Relaxed point defects in AgZn3InS5 (P1)

Each is one defect in a periodic cell, named by the atoms that it adds and removes. Nearby atoms may have rearranged, and its site needn't be the most stable one. Unless it was free, the lattice is the bulk crystal's, which may come from another functional.

One interstitial C atom (Ag8CIn8S40Zn24, charge +3, atomic moments summing to 0.6 μB), loosely relaxed in r2SCAN:
81
Lattice="-6.4237 3.4011 9.8255 6.4421 3.4056 9.8241 0.0143 13.5766 0.0132" pbc="T T T"
Ag 0.011 6.788 0.047
Zn -0.032 3.416 2.024
S -0.775 5.609 2.129
Zn -0.05 10.152 2.063
S -0.752 12.376 2.111
S 2.357 13.716 3.848
S -0.824 2.245 3.906
S 2.294 6.882 3.943
S -0.89 9.012 3.915
Zn 0.004 13.627 3.917
Zn -0.035 6.804 3.982
Zn 0.081 3.37 5.796
S -0.698 5.577 5.845
Zn 0.077 10.095 5.754
S -0.501 12.378 5.829
S 2.364 3.25 5.872
Ag -3.211 5.506 5.9
Ag 3.244 5.61 5.945
S 2.395 9.979 5.879
Ag 2.848 12.384 5.876
Ag -2.8 12.587 6.446
S -0.86 9.118 7.661
S -0.835 15.926 7.691
Zn 3.193 9.011 7.81
Zn -3.134 15.95 7.841
Zn 3.198 15.908 7.815
In 0.016 6.793 7.866
S -3.961 6.897 7.946
In 0.08 13.663 7.908
S 2.556 13.666 7.995
S 2.476 6.823 8.053
Zn -3.051 8.962 8.175
S -3.956 13.768 8.183
S -3.924 3.556 9.678
S 2.542 10.239 9.699
Ag 0.012 3.443 9.78
S 2.53 3.491 9.773
Ag 0.031 10.184 9.79
S -3.903 10.322 9.772
Zn 3.253 12.432 9.809
Zn 3.242 5.72 9.923
Zn -3.21 5.762 9.857
S -0.886 5.814 9.947
S -0.854 12.567 9.917
S 5.567 12.567 9.938
S 5.562 5.765 9.968
Zn -3.163 12.527 9.965
S 2.308 13.452 11.725
In 3.244 15.736 11.717
In -3.269 15.89 11.712
S -4.089 6.766 11.817
Zn -0.06 6.836 11.849
In -3.214 9.108 11.843
In 3.206 9.127 11.791
Zn -0.068 13.549 11.848
S 2.339 6.731 11.892
S -0.74 9.039 11.916
S -4.107 13.54 11.868
S -0.797 15.758 11.86
Zn -0.208 17.153 13.532
Zn 3.222 12.47 13.634
S -0.888 5.708 13.722
S -0.91 12.354 13.659
Zn -3.249 5.714 13.78
Zn 0.008 10.187 13.783
S 2.341 10.334 13.775
Zn -3.26 12.42 13.775
Zn 3.392 6.084 13.856
S 2.176 16.63 13.916
C 1.502 15.367 14.95
S 2.179 13.801 15.398
S -0.132 15.704 15.533
Zn 0.02 6.765 15.617
Zn -0.207 13.225 15.616
S 2.312 6.56 15.729
S -0.655 8.994 15.667
S -0.896 19.316 17.493
S -0.885 12.491 17.612
In -0.002 10.18 17.727
In 0.049 17.102 17.795
Ag 0.015 20.347 19.615

One interstitial Al atom (Ag8AlIn8S40Zn24, charge +3), loosely relaxed in r2SCAN:
81
Lattice="-6.4237 3.4011 9.8255 6.4421 3.4056 9.8241 0.0143 13.5766 0.0132" pbc="T T T"
Zn -0.062 3.39 2.034
S -0.775 5.599 2.106
Zn -0.055 10.163 2.08
S -0.746 12.379 2.104
S -0.878 2.23 3.898
S 2.309 6.867 3.859
S -0.848 9.003 3.924
Zn -0.018 13.652 3.901
S 2.334 13.675 3.856
Zn -0.024 6.788 3.956
S 2.311 3.237 5.849
Zn 0.017 3.367 5.767
S -0.696 5.59 5.828
S 2.419 9.978 5.844
Zn 0.126 10.077 5.765
S -0.544 12.376 5.838
Ag -3.205 5.583 5.878
Ag 3.194 5.606 5.907
Ag 2.894 12.397 5.929
Ag -2.346 11.593 7.326
S -0.883 9.096 7.654
Zn -3.171 15.919 7.707
S -0.869 15.918 7.678
Zn -3.204 8.953 7.845
Zn 3.197 9.032 7.802
S -4.067 13.585 7.833
Zn 3.185 15.956 7.798
In 0.007 6.771 7.87
In 0.126 13.695 7.868
S -4.001 6.83 7.964
S 2.463 6.84 8.019
S 2.585 13.69 8.043
S -3.896 3.439 9.635
S 2.53 10.247 9.705
S -3.881 10.259 9.682
Ag -6.404 3.425 9.833
Ag -0.011 3.43 9.776
S 2.51 3.5 9.751
Zn -3.237 5.693 9.847
Ag -6.396 10.144 9.837
Ag 0.012 10.2 9.774
Zn 3.211 5.727 9.899
S -0.915 5.798 9.941
Zn 3.202 12.444 9.9
Zn -3.204 12.467 9.935
S -0.876 12.617 9.892
S 5.533 5.789 9.953
S 5.541 12.525 10.002
In 3.254 15.811 11.726
In -3.225 15.877 11.728
S -4.11 6.71 11.801
Zn -0.06 6.812 11.841
In -3.21 9.04 11.778
In 3.202 9.076 11.782
S -4.1 13.523 11.793
S 2.324 13.508 11.835
S 2.327 6.708 11.868
S -0.746 9.026 11.892
Zn -0.058 13.567 11.867
S -0.754 15.783 11.902
Zn -0.102 17.127 13.626
S -0.904 5.684 13.715
S 2.33 10.328 13.726
Zn -3.23 12.394 13.75
S -0.875 12.381 13.683
Zn 3.27 12.437 13.716
Zn -3.267 5.675 13.781
Zn 3.248 5.718 13.816
Zn -0.007 10.187 13.763
S 2.334 16.997 13.799
Zn 0.013 6.777 15.584
S -0.699 8.999 15.634
Zn -0.129 13.359 15.612
S 2.306 13.541 15.646
S 2.311 6.639 15.658
S -0.384 15.81 15.668
Al 1.916 15.809 15.677
S -0.904 19.42 17.53
S -0.888 12.505 17.562
In -0.039 10.181 17.692
In -0.21 17.144 17.852

One interstitial Al atom (Ag8AlIn8S40Zn24, charge +1), loosely relaxed in r2SCAN:
81
Lattice="-6.4237 3.4011 9.8255 6.4421 3.4056 9.8241 0.0143 13.5766 0.0132" pbc="T T T"
Zn -0.201 3.325 2.073
S -0.917 5.54 2.144
Zn -0.057 10.192 2.099
S -0.755 12.407 2.146
S 2.319 6.821 3.71
Zn -0.016 6.803 3.868
S -0.872 2.166 3.982
S -0.833 9.02 3.984
Zn 0.002 13.581 4.003
S 2.334 13.641 3.959
Zn 0.071 3.322 5.782
S -0.675 5.566 5.773
Ag 3.209 5.646 5.789
S 2.34 9.948 5.847
Zn 0.091 10.218 5.753
S 2.359 3.263 5.877
S -0.699 12.373 5.902
Ag -3.193 5.614 6.035
Ag 3.22 12.322 5.973
Ag -3.232 12.422 5.984
In 0.088 6.712 7.75
S -0.893 15.98 7.703
Zn 3.239 9.046 7.75
Zn -3.417 9.176 7.796
Zn 3.238 15.846 7.766
Zn -3.233 15.939 7.766
In -0.014 13.68 7.892
S 2.503 6.835 7.993
S -0.963 9.033 7.954
S 2.449 13.662 8.009
S -3.967 13.759 7.999
S -3.982 6.909 8.066
S -4.245 10.505 9.501
S 2.532 3.447 9.685
S -3.85 3.5 9.721
S 2.722 10.302 9.661
Ag 0.284 10.606 9.658
Zn 3.28 5.629 9.821
Ag -6.362 16.924 9.832
S 5.575 5.737 9.898
Ag 6.154 10.14 9.873
Zn -3.316 12.567 9.857
Zn 3.243 12.572 9.883
Ag 0.077 16.778 9.85
Zn -3.393 5.736 9.977
S -0.935 6.065 10.015
S 5.55 12.645 9.989
S -0.965 12.682 9.965
Al -1.273 8.366 10.224
In -3.405 9.079 11.447
S 2.548 6.533 11.848
S 0.182 8.965 11.846
In 2.996 9.044 11.813
S 2.323 13.528 11.839
In -3.232 15.881 11.809
In 3.22 15.876 11.789
S -4.287 6.662 11.903
S -4.104 13.54 11.861
Zn -0.056 13.599 11.917
S -0.76 15.827 11.987
Zn 0.261 6.595 12.086
S -0.873 12.389 13.728
S 2.309 17.031 13.749
S -0.903 5.608 13.771
Zn -3.301 5.655 13.796
S 2.452 10.355 13.843
Zn -3.241 12.362 13.757
Zn 3.261 12.5 13.789
Zn 3.252 5.558 13.897
Zn 0.124 10.286 13.851
Zn -0.027 17 13.867
Zn 0.021 6.741 15.633
S -0.677 8.989 15.602
Zn 0.037 13.521 15.609
S 2.349 13.472 15.641
S 2.329 6.681 15.665
S -0.68 15.757 15.716
S -0.877 12.477 17.473
S -0.866 19.317 17.537
In -0.004 10.192 17.661
In 0.018 17.021 17.726

One interstitial Al atom (Ag8AlIn8S40Zn24, charge -1), loosely relaxed in r2SCAN:
81
Lattice="-6.4237 3.4011 9.8255 6.4421 3.4056 9.8241 0.0143 13.5766 0.0132" pbc="T T T"
Zn -0.104 3.417 2.025
S -0.768 5.653 2.101
Zn -0.123 10.2 2.083
S -1 12.362 2.18
S 2.253 13.636 3.752
S -0.846 2.277 3.925
Zn 0.033 6.856 3.927
S 2.345 6.87 3.892
Zn -0.038 13.589 3.916
S -0.874 8.996 3.972
Ag -2.915 5.655 5.511
Zn 0.071 3.28 5.817
S -0.488 5.561 5.817
Zn 0.104 10.172 5.772
Ag 3.172 12.489 5.789
S 2.345 3.149 5.914
S 2.392 10.05 5.854
S -0.655 12.392 5.851
Ag 2.878 5.607 6.088
Ag -3.161 12.304 6.054
Al -4.525 5.143 7.648
Zn 3.171 9.015 7.743
Zn -3.099 9.225 7.741
S -0.779 9.283 7.711
S -0.947 15.877 7.678
Zn -3.248 15.827 7.846
In -0.001 13.582 7.909
Zn 3.223 15.831 7.86
S -3.044 6.847 7.969
In -0.264 6.861 7.966
S 2.47 13.623 8.025
S 2.268 6.906 8.121
S -3.983 13.666 8.075
S -4.131 3.803 9.416
S 2.558 3.49 9.711
S -3.901 10.255 9.675
S 2.576 10.261 9.663
Ag 0.07 10.353 9.834
Zn 3.293 12.462 9.849
Ag -0.001 16.822 9.76
Zn 3.075 5.728 9.937
S 5.594 12.537 9.946
Ag 6.214 3.465 9.968
S 5.358 5.871 10.01
Zn -3.309 12.514 10.001
S -0.944 12.662 10.009
S -0.71 5.653 10.133
Zn -2.993 5.757 10.101
In -2.777 15.824 11.567
In 3.213 9.116 11.728
S -0.761 8.991 11.818
In -3.231 9.095 11.757
S 2.483 13.338 11.842
S -4.119 6.756 11.861
S 2.315 6.792 11.946
S -4.224 13.44 11.893
Zn 0.114 13.482 11.924
In 2.861 15.887 11.923
Zn -0.049 6.787 12.013
S 0.156 15.767 12.041
Zn -0.155 10.186 13.725
S 2.22 10.276 13.67
S -0.882 12.406 13.729
Zn -3.311 5.53 13.838
S -0.919 5.536 13.764
Zn 3.293 5.816 13.842
Zn 3.236 12.39 13.842
Zn -3.266 12.459 13.758
Zn 0.162 17.025 13.955
S 2.488 17.28 14.02
S -1.075 8.916 15.402
Zn -0.228 6.783 15.582
Zn -0.023 13.479 15.649
S 2.302 13.396 15.685
S -0.688 15.752 15.709
S 2.2 6.843 15.812
S -0.914 12.373 17.493
In -0.164 10.007 17.552
S -0.866 19.319 17.572
In -0.008 17.009 17.719
Ag 0.006 13.521 19.543

One interstitial Al atom (Ag8AlIn8S40Zn24, atomic moments summing to 0.6 μB), loosely relaxed in r2SCAN:
81
Lattice="-6.4237 3.4011 9.8255 6.4421 3.4056 9.8241 0.0143 13.5766 0.0132" pbc="T T T"
Zn -0.111 3.386 2.041
S -0.747 5.629 2.102
Zn -0.052 10.147 2.081
S -0.753 12.383 2.139
S -0.874 2.241 3.943
Zn 0.025 6.852 3.926
S 2.341 6.882 3.876
S -0.882 9.008 3.947
S 2.317 13.657 3.912
Zn 0.001 13.613 3.98
Ag -2.936 5.642 5.477
Zn 0.055 3.288 5.823
S -0.505 5.564 5.808
Zn 0.097 10.166 5.767
S -0.675 12.392 5.846
S 2.336 3.172 5.909
S 2.386 10.04 5.858
Ag 3.241 12.425 5.93
Ag 2.895 5.628 6.049
Ag -3.197 12.372 5.977
Al -4.498 5.125 7.637
Zn -3.087 9.22 7.738
S -0.769 9.281 7.707
S -0.909 15.888 7.711
Zn 3.181 9.019 7.759
Zn -3.207 15.807 7.806
Zn 3.206 15.841 7.846
In 0.004 13.584 7.899
S -3.039 6.849 7.954
In -0.246 6.86 7.951
S 2.284 6.901 8.11
S 2.469 13.638 8.054
S -3.975 13.662 8.059
S -4.015 3.768 9.431
S 2.517 3.468 9.741
S -3.905 10.245 9.671
S 2.602 10.294 9.682
Ag 0.108 10.295 9.839
Ag 6.327 3.499 9.872
Zn 3.065 5.731 9.934
Zn -3.236 12.474 9.933
Zn 3.245 12.516 9.917
Ag 0.01 16.783 9.869
S 5.355 5.836 10.021
S -0.9 12.619 9.99
S 5.569 12.556 9.971
S -0.681 5.652 10.117
Zn -2.956 5.798 10.081
In 3.235 9.116 11.729
In -3.203 15.836 11.708
S -0.759 9.002 11.835
In -3.225 9.092 11.754
In 3.219 15.911 11.832
S -4.112 6.737 11.862
S 2.319 6.799 11.935
S -4.129 13.407 11.879
S 2.38 13.538 11.873
Zn -0.007 13.568 11.925
Zn -0.042 6.805 11.991
S -0.661 15.758 12.052
S 2.248 10.328 13.64
Zn -0.119 10.178 13.742
S -0.853 12.392 13.747
Zn -3.249 5.605 13.837
S -0.889 5.561 13.759
Zn 3.246 5.726 13.792
Zn -3.204 12.435 13.809
Zn 3.212 12.46 13.825
S 2.38 17.16 13.809
Zn 0.037 16.974 13.864
S -1.046 8.915 15.417
Zn -0.208 6.781 15.597
S 2.319 13.426 15.697
Zn -0.003 13.456 15.674
S -0.645 15.738 15.722
S 2.226 6.801 15.779
S -0.904 12.357 17.511
In -0.151 9.987 17.574
S -0.882 19.315 17.574
In -0.008 17.012 17.732
Ag -0.001 13.538 19.553

One interstitial Al atom (Ag8AlIn8S40Zn24, charge +2, atomic moments summing to 0.7 μB), loosely relaxed in r2SCAN:
81
Lattice="-6.4237 3.4011 9.8255 6.4421 3.4056 9.8241 0.0143 13.5766 0.0132" pbc="T T T"
Ag 0.035 0.032 0.091
Zn -0.057 3.389 2.038
S -0.774 5.588 2.113
Zn -0.022 10.161 2.15
S -0.751 12.373 2.154
S 2.398 13.679 3.838
S -0.87 2.211 3.892
S 2.293 6.856 3.859
Zn 0.046 13.654 3.918
Zn -0.045 6.798 3.954
S -0.863 9.01 3.987
S 2.295 3.222 5.843
Zn -0.003 3.356 5.771
S -0.695 5.587 5.828
Zn 0.13 10.017 5.838
S 2.436 9.966 5.843
Ag -3.211 5.605 5.902
Ag 3.199 5.589 5.898
S -0.237 12.368 5.868
Ag 2.991 12.393 5.933
Ag -2.298 12.667 6.89
S -0.936 15.875 7.634
S -0.884 9.116 7.702
Zn -3.271 15.841 7.706
Zn 3.213 9.02 7.796
Zn -3.196 9.079 7.82
Zn 3.27 16.078 7.802
In -0.008 6.802 7.862
S -4.271 13.559 7.863
S 2.457 6.83 8.013
S -3.98 6.897 7.965
In 0.287 13.754 7.996
S 2.772 13.717 8.082
S -3.896 3.455 9.62
Ag -0.02 3.429 9.661
S 2.523 10.24 9.7
S -3.887 10.259 9.694
S 2.497 3.51 9.771
Zn -3.228 5.707 9.815
Ag -6.392 10.121 9.808
Ag 0.003 10.236 9.797
Zn -3.267 12.468 9.849
Zn 3.212 5.731 9.899
S -0.906 5.788 9.926
S 5.534 5.811 9.948
S -0.919 12.613 9.885
Zn 3.275 12.406 9.997
S 5.575 12.455 10.173
In -3.214 15.868 11.694
S -4.103 6.71 11.789
Zn -0.06 6.785 11.836
In -3.215 9.051 11.761
In 3.209 9.079 11.778
S -4.078 13.521 11.793
Zn -0.084 13.559 11.84
S -0.743 15.784 11.794
In 3.247 15.815 11.754
S 2.326 6.715 11.86
S -0.747 8.994 11.881
S 2.305 13.514 11.853
Zn -0.11 17.093 13.547
S -0.887 12.341 13.633
S -0.891 5.664 13.714
Zn 0.003 10.176 13.728
S 2.337 10.332 13.72
Zn -3.235 12.382 13.738
Zn -3.248 5.693 13.767
Zn 3.246 5.713 13.806
Zn 3.247 12.465 13.755
S 2.317 17.015 13.804
Zn -0.102 13.299 15.549
S -0.464 15.687 15.457
S 2.323 6.654 15.644
Zn 0.022 6.788 15.579
S -0.692 9.021 15.606
S 2.312 13.553 15.678
Al 1.773 15.777 15.667
S -0.878 12.496 17.53
S -0.852 19.579 17.564
In -0.011 10.177 17.677
In -0.76 17.075 17.776

One interstitial Co atom (Ag8CoIn8S40Zn24, charge +3, atomic moments summing to 2.1 μB), loosely relaxed in r2SCAN:
81
Lattice="-6.4237 3.4011 9.8255 6.4421 3.4056 9.8241 0.0143 13.5766 0.0132" pbc="T T T"
Zn -0.01 3.387 2.031
Zn -0.026 10.189 2.029
S -0.715 5.598 2.112
S -0.715 12.402 2.103
S -0.867 2.239 3.885
Zn 0.045 6.828 3.925
S 2.363 6.91 3.949
S -0.858 9.022 3.948
S 2.351 13.697 3.91
Zn 0.018 13.633 3.951
Zn -0.004 3.271 5.785
S 2.294 3.3 5.84
Zn 0.101 10.226 5.786
S -0.691 12.411 5.822
Ag -3.373 5.323 5.911
Ag 3.293 5.6 5.937
S -0.795 5.757 5.859
Co -2.36 7.729 5.934
S 2.39 10.057 5.885
Ag -3.23 12.336 5.936
Ag 3.276 12.42 5.916
S -0.914 9.056 7.585
S -0.9 15.947 7.722
Zn 3.193 15.871 7.743
Zn 3.267 9.091 7.787
Zn -3.225 15.804 7.82
In -0.008 13.639 7.864
In 0.116 6.795 7.961
S -3.851 6.925 7.955
S 2.557 6.867 8.003
Zn -3.242 9.245 8.006
S -3.953 13.604 8.03
S 2.469 13.656 7.972
S -3.89 3.496 9.688
S 2.558 3.492 9.675
S 2.542 10.248 9.71
Ag 0.002 10.187 9.768
Ag 6.411 10.209 9.819
Zn 3.222 12.479 9.821
Ag 0.067 16.962 9.803
Zn -3.153 5.704 9.852
Zn 3.282 5.705 9.875
S 5.618 5.793 9.917
S -3.917 10.33 9.855
Zn -3.191 12.547 9.937
S -0.867 12.574 9.929
S 5.549 12.587 9.947
S -0.835 5.785 9.979
S 2.323 13.548 11.745
In 3.261 15.884 11.737
S -4.048 6.739 11.807
S 2.379 6.716 11.836
In 3.269 9.053 11.75
In -3.195 15.904 11.775
Zn -0.013 6.787 11.922
S -0.672 9.019 11.931
In -3.149 9.074 11.853
S -4.072 13.551 11.883
Zn -0.075 13.583 11.864
S -0.726 15.809 11.918
Zn 3.207 12.543 13.605
S -0.871 5.619 13.741
S 2.428 10.308 13.747
S -0.807 12.42 13.741
S 2.362 17.013 13.711
Zn 3.228 5.584 13.76
Zn -3.226 5.675 13.784
Zn 0.042 10.245 13.788
Zn -3.161 12.466 13.821
Zn 0.021 17.014 13.779
Zn 0.008 6.72 15.62
S -0.6 8.989 15.649
Zn 0.097 13.519 15.623
S 2.305 6.46 15.679
S 2.447 13.289 15.694
S -0.607 15.758 15.65
S -0.821 12.532 17.527
S -0.899 19.305 17.527
In 0.06 10.24 17.673
In 0.018 17.014 17.699
Ag 0.038 20.352 19.608

One interstitial Co atom (Ag8CoIn8S40Zn24, charge +1, atomic moments summing to 1.9 μB), relaxed in r2SCAN:
81
Lattice="-6.4237 3.4011 9.8255 6.4421 3.4056 9.8241 0.0143 13.5766 0.0132" pbc="T T T"
Zn -0.064 3.406 2.12
S -0.739 5.625 2.133
Zn -0.059 10.207 2.065
S -0.734 12.443 2.058
S 2.362 6.883 3.934
S -0.861 9.03 3.917
S 2.308 13.675 3.871
S -0.868 2.233 3.96
Zn 0.019 6.855 3.969
Zn -0.034 13.598 3.96
Zn 0.057 3.341 5.825
Ag -3.064 5.642 5.754
S -0.608 5.599 5.848
Zn 0.022 10.131 5.802
S -0.687 12.372 5.836
S 2.36 3.255 5.876
S 2.326 10.045 5.863
Ag -3.218 12.387 5.921
Ag 3.218 12.414 5.909
Ag 3.322 5.603 5.961
Co -4.825 4.726 7.52
S -0.885 9.113 7.703
S -0.853 15.896 7.721
Zn -3.203 9.098 7.75
Zn 3.167 9.112 7.78
Zn -3.149 15.745 7.787
Zn 3.181 15.86 7.808
In 0.024 6.836 7.891
In 0.004 13.582 7.88
S 2.491 6.882 8.032
S -3.974 13.605 8.047
S 2.468 13.653 8.021
S -4.025 6.834 8.077
S -3.864 3.527 9.643
S 2.527 3.501 9.709
S -3.876 10.225 9.712
S 2.533 10.297 9.711
Ag -6.396 10.207 9.839
Ag 0.01 10.172 9.832
Ag 0.019 16.976 9.839
Zn 3.159 5.727 9.918
Zn -3.209 12.457 9.905
Zn 3.213 12.521 9.897
Zn -3.163 5.774 9.968
S -0.856 5.807 9.968
S 5.491 5.833 10.029
S -0.88 12.57 9.962
S 5.545 12.585 9.979
In 3.238 9.116 11.75
In -3.209 9.09 11.799
S -4.095 13.507 11.843
In -3.224 15.857 11.766
In 3.233 15.897 11.775
S -4.101 6.743 11.884
Zn -0.053 6.812 11.903
S 2.326 6.775 11.873
S 2.346 13.55 11.853
Zn -0.045 13.565 11.891
S -0.757 15.788 11.941
S -0.745 9.02 11.98
S -0.886 5.594 13.711
S 2.334 10.315 13.69
S 2.344 17.105 13.728
Zn -3.239 5.638 13.825
Zn 3.236 5.672 13.761
Zn -0.002 10.215 13.838
S -0.856 12.401 13.753
Zn -3.215 12.452 13.821
Zn 3.23 12.462 13.794
Zn -0.001 16.987 13.794
Zn -0.054 6.609 15.61
Zn 0.037 13.528 15.61
S 2.301 6.572 15.738
S 2.344 13.42 15.686
S -0.668 15.771 15.666
S -0.529 8.953 15.768
S -0.92 12.613 17.536
S -0.9 19.273 17.558
In -0.002 16.975 17.718
In -0.116 10.352 17.818
Ag 0.055 6.917 19.533

One interstitial Co atom (Ag8CoIn8S40Zn24, charge -1, atomic moments summing to 1.9 μB), loosely relaxed in r2SCAN:
81
Lattice="-6.4237 3.4011 9.8255 6.4421 3.4056 9.8241 0.0143 13.5766 0.0132" pbc="T T T"
Ag -0.076 13.463 0.21
Zn 0.01 10.113 2.108
Zn -0.039 3.387 2.16
S -0.728 5.617 2.162
S -0.807 12.318 2.24
S 2.329 13.606 3.851
S -0.854 2.218 3.992
Zn 0.078 6.842 3.99
S 2.409 6.819 3.952
S -0.837 8.987 3.983
Zn 0.055 13.594 4.03
Ag -2.86 5.645 5.601
Zn 0.087 10.134 5.834
S 2.37 3.209 5.893
Zn 0.07 3.272 5.884
S -0.472 5.574 5.885
S 2.382 10.014 5.897
S -0.661 12.366 5.903
Ag 3.223 12.424 5.871
Ag 3.28 5.568 6.024
Ag -3.18 12.498 6.015
Zn -3.176 9.248 7.713
S -0.839 9.156 7.734
Zn 3.207 9.062 7.797
Zn 3.203 15.803 7.813
S -0.929 15.919 7.772
Zn -3.278 15.953 7.844
S -3.86 7.065 7.905
In -0.038 13.609 7.95
In -0.022 6.851 7.959
S 2.44 13.617 8.039
S 2.459 6.86 8.062
S -3.961 13.722 8.098
S -4.467 4.083 8.881
S 2.519 3.457 9.721
S -3.861 10.301 9.709
S 2.567 10.273 9.71
Zn -3.249 5.805 9.806
Ag -6.381 10.172 9.834
Zn 3.148 5.687 9.927
Ag 0.044 10.215 9.864
Zn 3.233 12.507 9.9
S -0.917 5.742 9.977
Zn -3.235 12.549 9.995
S -0.885 12.572 10.021
S 5.554 12.552 10.005
Ag -0.015 16.884 9.953
S 5.451 5.792 10.128
In -3.257 16.002 11.276
In 3.249 9.079 11.744
S -4.088 6.719 11.845
S 2.29 6.76 11.841
In -3.225 9.075 11.759
In 3.175 15.855 11.816
Zn -0.106 6.747 11.92
S -0.752 8.979 11.944
S -4.108 13.417 11.939
S 2.383 13.483 11.865
Zn -0.011 13.564 11.955
S -0.639 15.723 12.074
S -0.896 5.537 13.736
Zn 3.244 5.666 13.72
S 2.337 10.315 13.666
Zn -3.273 5.526 13.838
Zn -0.018 10.186 13.801
Zn -3.213 12.425 13.817
S -0.84 12.362 13.794
Zn 3.264 12.458 13.821
S 2.377 17.108 13.765
Zn 0.035 16.927 13.851
Zn -0.053 6.595 15.606
S 2.331 6.657 15.58
Zn 0.059 13.503 15.643
S 2.371 13.534 15.634
S -0.577 8.92 15.682
S -0.657 15.741 15.752
Co 1.468 8.607 16.774
S -0.878 12.5 17.555
S -0.901 19.255 17.571
In 0.02 16.978 17.765
In -0.028 10.256 17.955

One interstitial Co atom (Ag8CoIn8S40Zn24, atomic moments summing to 1.1 μB), loosely relaxed in r2SCAN:
81
Lattice="-6.4237 3.4011 9.8255 6.4421 3.4056 9.8241 0.0143 13.5766 0.0132" pbc="T T T"
Zn -0.06 3.419 2.088
S -0.763 5.635 2.114
Zn 0.017 10.187 2.087
S -0.756 12.382 2.194
S 2.386 13.649 3.79
S -0.845 2.241 3.946
S 2.346 6.933 3.865
S -0.827 9.04 3.948
Zn 0.009 6.855 3.952
Zn 0.06 13.631 3.985
Zn 0.023 3.384 5.834
S -0.673 5.616 5.812
Zn 0.056 10.162 5.841
S 2.328 3.232 5.856
Ag 3.196 5.61 5.884
S 2.36 10.049 5.859
Ag -3.135 12.392 5.938
S -0.615 12.441 5.889
Ag 3.215 12.443 5.878
Ag -3.201 5.638 5.952
S -0.874 9.119 7.713
Zn 3.241 15.841 7.744
Zn -3.332 15.867 7.66
Zn 3.216 9.082 7.755
Zn -3.207 9.166 7.759
S -0.936 16.026 7.804
In -0.012 6.813 7.866
In -0.001 13.695 7.936
S 2.458 6.876 7.99
S -3.989 6.98 7.963
S -3.933 13.66 8.016
S 2.477 13.666 8.022
Co -2.153 3.701 9.418
S -4.256 3.619 9.488
S 2.685 3.483 9.702
S -3.864 10.332 9.699
S 2.569 10.281 9.686
Zn -3.353 5.861 9.849
Ag -6.389 10.188 9.808
Ag 0.043 10.205 9.815
S -0.95 5.674 9.889
Zn 3.222 5.76 9.856
Zn 3.266 12.5 9.866
Zn -3.197 12.564 9.936
Ag 6.102 16.962 9.853
S 5.548 5.866 9.955
S -0.858 12.591 9.975
S 5.592 12.596 9.991
Ag 0.322 16.761 10.12
In -3.016 16.012 11.555
In -3.207 9.122 11.748
In 3.211 9.087 11.748
Zn -0.082 6.702 11.85
S 2.323 6.73 11.801
S 2.404 13.472 11.84
S -4.037 13.627 11.844
In 3.223 15.836 11.824
S -4.099 6.775 11.859
S -0.74 8.951 11.904
Zn 0.032 13.46 11.936
S -0.573 15.663 12.16
S -0.866 5.587 13.73
Zn 3.244 5.667 13.743
S 2.342 10.287 13.702
Zn -3.232 5.611 13.807
Zn 0.001 10.164 13.781
S -0.844 12.345 13.77
Zn 3.264 12.431 13.812
Zn -3.203 12.506 13.774
S 2.397 17.097 13.752
Zn 0.068 17.005 13.915
Zn 0.035 6.734 15.582
S 2.339 6.689 15.575
Zn 0.053 13.517 15.617
S -0.683 8.967 15.663
S 2.365 13.462 15.653
S -0.663 15.761 15.734
S -0.876 12.543 17.522
S -0.857 19.277 17.479
In -0.012 10.248 17.672
In 0.042 16.994 17.739

One interstitial Co atom (Ag8CoIn8S40Zn24, charge +2, atomic moments summing to 2.8 μB), relaxed in r2SCAN:
81
Lattice="-6.4237 3.4011 9.8255 6.4421 3.4056 9.8241 0.0143 13.5766 0.0132" pbc="T T T"
Zn -0.018 3.378 2.037
Zn -0.019 10.209 2.002
S -0.723 5.601 2.117
S -0.741 12.398 2.126
S -0.865 2.237 3.89
Zn 0.062 6.834 3.904
S 2.37 6.892 3.927
S 2.338 13.684 3.909
S -0.88 9.013 3.95
Zn 0.006 13.624 3.968
Zn 0.012 3.283 5.779
S 2.309 3.288 5.843
Zn 0.129 10.227 5.772
S -0.674 12.399 5.842
Ag -3.323 5.38 5.918
Ag 3.303 5.6 5.936
S -0.754 5.736 5.857
Co -2.297 7.796 5.879
S 2.398 10.044 5.88
Ag -3.203 12.349 5.929
Ag 3.296 12.417 5.916
S -0.941 9.026 7.547
S -0.886 15.945 7.708
Zn 3.263 9.09 7.785
Zn -3.212 15.815 7.821
Zn 3.207 15.884 7.758
In 0.016 13.651 7.868
In 0.125 6.78 7.977
S -3.885 6.909 7.963
S 2.552 6.874 8.019
Zn -3.284 9.216 7.988
S -3.961 13.617 8.019
S 2.477 13.674 7.986
S -3.884 3.499 9.682
S 2.566 3.521 9.671
S 2.546 10.264 9.707
Ag 0.015 10.188 9.766
Ag 6.432 10.197 9.811
S -3.904 10.334 9.838
Zn 3.231 12.499 9.821
Ag 0.071 16.954 9.831
Zn -3.167 5.704 9.869
Zn 3.281 5.722 9.895
S 5.614 5.789 9.931
Zn -3.199 12.566 9.915
S -0.872 12.566 9.916
S -0.845 5.781 9.985
S 5.554 12.576 9.958
S 2.313 13.569 11.74
In 3.242 15.914 11.731
S -4.059 6.73 11.815
S 2.369 6.733 11.849
In -3.158 9.06 11.834
In 3.26 9.069 11.751
In -3.214 15.906 11.773
Zn -0.018 6.775 11.925
S -0.684 9.01 11.92
S -4.073 13.539 11.88
Zn -0.084 13.572 11.856
S -0.748 15.79 11.93
Zn 3.181 12.58 13.601
S -0.868 5.599 13.741
S -0.815 12.401 13.734
S 2.355 17.033 13.716
Zn 3.23 5.601 13.771
Zn -3.228 5.658 13.805
Zn 0.018 10.219 13.792
S 2.432 10.326 13.752
Zn -3.178 12.451 13.821
Zn 0.01 16.988 13.785
Zn 0.016 6.679 15.623
S -0.596 8.962 15.646
Zn 0.074 13.507 15.609
S 2.324 6.505 15.683
S 2.435 13.321 15.694
S -0.599 15.746 15.668
S -0.824 12.52 17.515
S -0.886 19.299 17.534
In 0.028 10.218 17.676
In 0.011 17.013 17.703
Ag 0.047 20.349 19.637
